Relaxed point defects in Mg3P2 (P-3m1)

Each is one defect in a periodic cell, named by the atoms that it adds and removes. Nearby atoms may have rearranged, and its site needn't be the most stable one. Unless it was free, the lattice is the bulk crystal's, which may come from another functional.

Ge in place of one P atom (GeMg30P19, charge +1, atomic moments summing to 1 μB), relaxed in r2SCAN+rVV10:
50
Lattice="6.2032 -3.5814 6.5211 8.2709 0 -6.5211 4.1355 7.1628 6.5211" pbc="T T T"
Mg 10.369 -1.212 -4.196
Mg 10.382 1.148 -2.283
Mg 6.103 1.193 -2.332
P 10.367 -1.237 -1.522
Ge 8.249 2.383 -1.349
Mg 8.308 -0.133 0.02
Mg 4.121 -0.017 -0.01
Mg 12.438 -0.013 0
Mg 10.495 3.658 0.05
P 8.269 -2.401 1.52
P 12.426 -2.373 1.543
P 2.08 1.176 1.536
P 6.209 1.179 1.485
P 10.348 1.196 1.508
P 14.474 1.179 1.544
P 8.291 4.792 1.497
P 12.431 4.785 1.536
Mg 8.268 2.397 2.246
Mg 6.198 -1.206 2.303
Mg 10.326 -1.186 2.3
Mg 14.504 -1.204 2.292
Mg 4.142 2.377 2.302
Mg 12.405 2.393 2.31
Mg 10.353 5.982 2.31
Mg 8.257 -2.389 4.187
Mg 6.227 1.196 4.181
Mg 10.312 1.219 4.171
Mg 14.419 1.256 4.208
Mg 4.155 4.771 4.186
Mg 8.272 4.781 4.174
Mg 12.406 4.795 4.191
P 6.203 -1.188 4.982
P 10.291 -1.166 4.978
P 4.169 2.386 4.989
P 8.262 2.411 4.976
P 12.359 2.43 4.981
P 16.545 2.357 4.995
P 6.211 5.975 4.975
P 10.333 5.992 4.977
Mg 8.269 0.001 6.506
Mg 12.298 0.087 6.482
Mg 6.235 3.601 6.496
Mg 10.32 3.583 6.503
Mg 14.454 3.578 6.507
Mg 4.169 7.149 6.526
P 10.339 1.181 8.047
P 8.283 4.749 8.046
Mg 8.274 2.366 8.833
Mg 12.407 2.38 8.823
Mg 8.292 4.749 10.72

Ge in place of one P atom (GeMg57P37, charge -1), relaxed in r2SCAN+rVV10:
95
Lattice="-2.0677 10.7442 -6.5211 8.2709 7.1628 6.5211 4.1355 0 -13.0423" pbc="T T T"
Mg 2.069 8.367 -15.35
Mg 4.14 11.938 -15.343
P 4.155 9.523 -14.57
P 6.245 13.124 -14.573
Mg 2.066 10.763 -13.071
Mg 4.139 0.014 -13.029
Mg 4.145 7.162 -13.041
Mg 6.19 10.75 -13.035
Mg 8.273 14.323 -13.044
P 4.136 4.8 -11.524
P 2.061 8.371 -11.509
P 6.209 8.369 -11.5
P 4.164 11.921 -11.464
P 8.278 11.949 -11.507
P 10.335 15.531 -11.503
Mg 4.136 2.392 -10.673
Mg 2.08 5.985 -10.714
Mg 6.2 5.979 -10.711
Mg 4.135 9.545 -10.712
Mg -0.005 9.554 -10.712
Mg 8.273 9.563 -10.719
Mg 6.207 13.13 -10.714
Mg 10.345 13.141 -10.72
Mg 8.26 16.716 -10.715
Mg 4.144 4.778 -8.825
Mg 8.271 4.771 -8.827
Mg 2.064 8.369 -8.834
Mg 6.212 8.371 -8.832
Mg 10.34 8.359 -8.826
Mg 4.143 11.929 -8.837
Mg 8.28 11.948 -8.835
Mg 6.199 15.506 -8.832
P 2.07 5.996 -8.05
P 10.347 5.965 -8.055
P 8.278 9.566 -8.053
P 2.08 13.128 -8.062
P 10.345 13.136 -8.055
P 8.254 16.688 -8.052
P 6.227 5.998 -8.049
P 4.138 9.542 -8.035
P -0.002 9.55 -8.043
P 6.21 13.122 -8.035
Ge 4.143 2.387 -7.937
Mg 6.194 3.58 -6.553
Mg 2.086 3.57 -6.55
Mg 0.016 7.17 -6.524
Mg 4.138 7.152 -6.513
Mg 8.274 7.17 -6.519
Mg 6.209 10.745 -6.51
Mg 10.355 10.746 -6.509
Mg 2.061 10.755 -6.514
Mg 4.131 14.32 -6.515
Mg 8.271 14.333 -6.522
P 0 4.782 -4.982
P 8.265 4.772 -4.986
P 2.065 8.359 -4.979
P 6.198 8.366 -4.978
P 10.323 8.352 -5.008
P 0.013 11.937 -5.004
P 4.148 11.941 -4.978
P 8.285 11.941 -4.978
P 6.199 15.518 -4.976
P 2.037 1.187 -4.94
P 4.14 4.812 -4.947
Mg 4.141 2.39 -4.258
Mg 2.072 5.968 -4.192
Mg 6.209 5.975 -4.19
Mg 8.273 9.547 -4.19
Mg 0.005 9.557 -4.191
Mg 4.129 9.551 -4.199
Mg 2.073 13.125 -4.19
Mg 6.218 13.131 -4.195
Mg 2.069 1.198 -2.311
Mg 0.006 4.78 -2.307
Mg 4.148 4.774 -2.318
Mg 2.072 8.342 -2.311
Mg 6.195 8.355 -2.309
Mg 10.344 8.357 -2.305
Mg 4.159 11.933 -2.31
Mg 8.294 11.934 -2.306
Mg 6.208 15.517 -2.31
P 0 2.393 -1.521
P 2.081 5.956 -1.521
P 6.215 5.968 -1.51
P 4.132 9.543 -1.525
P 8.247 9.544 -1.527
P 6.226 13.126 -1.526
Mg 2.069 3.576 0.012
Mg 4.134 7.161 0.012
Mg 8.285 7.17 0.009
Mg 6.213 10.739 0
P 4.131 4.776 1.546
P 6.197 8.362 1.547
Mg 6.203 5.969 2.325
Mg 8.267 9.558 2.333

Ge in place of one P atom (GeMg57P37, atomic moments summing to 0.5 μB), relaxed in r2SCAN+rVV10:
95
Lattice="-2.0677 10.7442 -6.5211 8.2709 7.1628 6.5211 4.1355 0 -13.0423" pbc="T T T"
Mg 2.07 8.348 -15.36
Mg 4.174 11.922 -15.304
P 4.154 9.512 -14.57
P 6.257 13.134 -14.567
Mg 2.062 10.649 -13.07
Mg 4.147 7.173 -13.043
Mg 6.218 10.736 -13.034
Mg 8.283 14.324 -13.045
P 4.14 4.781 -11.479
P 2.062 8.363 -11.504
P 6.209 8.367 -11.5
P 4.141 11.934 -11.52
P 8.278 11.942 -11.5
P 10.338 15.524 -11.507
Mg 4.14 2.382 -10.731
Mg 2.066 5.979 -10.711
Mg 6.213 5.981 -10.707
Mg -0.008 9.556 -10.722
Mg 4.138 9.55 -10.724
Mg 8.278 9.556 -10.712
Mg 6.205 13.127 -10.727
Mg 10.343 13.134 -10.72
Mg 8.268 16.709 -10.714
Mg 4.142 4.827 -8.778
Mg 8.285 4.782 -8.834
Mg 2.062 8.383 -8.834
Mg 6.216 8.382 -8.832
Mg 10.345 8.36 -8.83
Mg 4.131 11.937 -8.847
Mg 8.279 11.943 -8.83
Mg 6.189 15.499 -8.835
P 2.052 6.01 -8.05
P 4.139 9.554 -8.051
P 2.072 13.127 -8.057
P 6.2 13.114 -8.052
P 8.252 16.67 -8.052
P 6.236 6.009 -8.047
P 10.349 5.974 -8.041
P -0.002 9.567 -8.044
P 8.287 9.561 -8.038
P 10.351 13.127 -8.041
Ge 4.14 2.393 -7.904
Mg 2.003 3.633 -6.55
Mg 6.278 3.638 -6.552
Mg 0.006 7.174 -6.523
Mg 4.135 7.184 -6.506
Mg 8.266 7.174 -6.52
Mg 10.339 10.748 -6.51
Mg 2.075 10.754 -6.518
Mg 6.201 10.751 -6.514
Mg 4.132 14.321 -6.516
Mg 8.263 14.324 -6.521
P 2.054 1.195 -4.991
P -0.002 4.781 -4.979
P 4.133 4.799 -4.976
P 8.267 4.779 -4.984
P 2.065 8.363 -4.984
P 6.194 8.37 -4.983
P 10.332 8.362 -4.964
P 0.008 11.943 -4.967
P 4.141 11.944 -4.984
P 8.272 11.949 -4.985
P 6.196 15.524 -4.98
Mg 4.136 2.393 -4.253
Mg 2.068 5.973 -4.197
Mg 6.202 5.98 -4.196
Mg 0.003 9.548 -4.189
Mg 4.127 9.559 -4.196
Mg 8.259 9.559 -4.189
Mg 2.081 13.137 -4.186
Mg 6.207 13.14 -4.197
Mg 2.073 1.203 -2.321
Mg 0.006 4.772 -2.309
Mg 4.142 4.77 -2.316
Mg 2.076 8.339 -2.312
Mg 10.305 8.339 -2.262
Mg 6.183 8.355 -2.312
Mg 4.163 11.936 -2.313
Mg 8.273 11.944 -2.318
Mg 6.207 15.524 -2.31
P 0.008 2.387 -1.517
P 2.076 5.953 -1.516
P 6.206 5.966 -1.522
P 4.127 9.549 -1.525
P 8.228 9.553 -1.526
P 6.221 13.136 -1.525
Mg 0.005 0.004 0.005
Mg 2.082 3.578 0.008
Mg 4.137 7.163 0.011
Mg 8.256 7.157 0.011
Mg 6.199 10.741 0.001
P 4.135 4.78 1.541
P 6.198 8.361 1.545
Mg 6.203 5.974 2.326
Mg 8.268 9.552 2.321
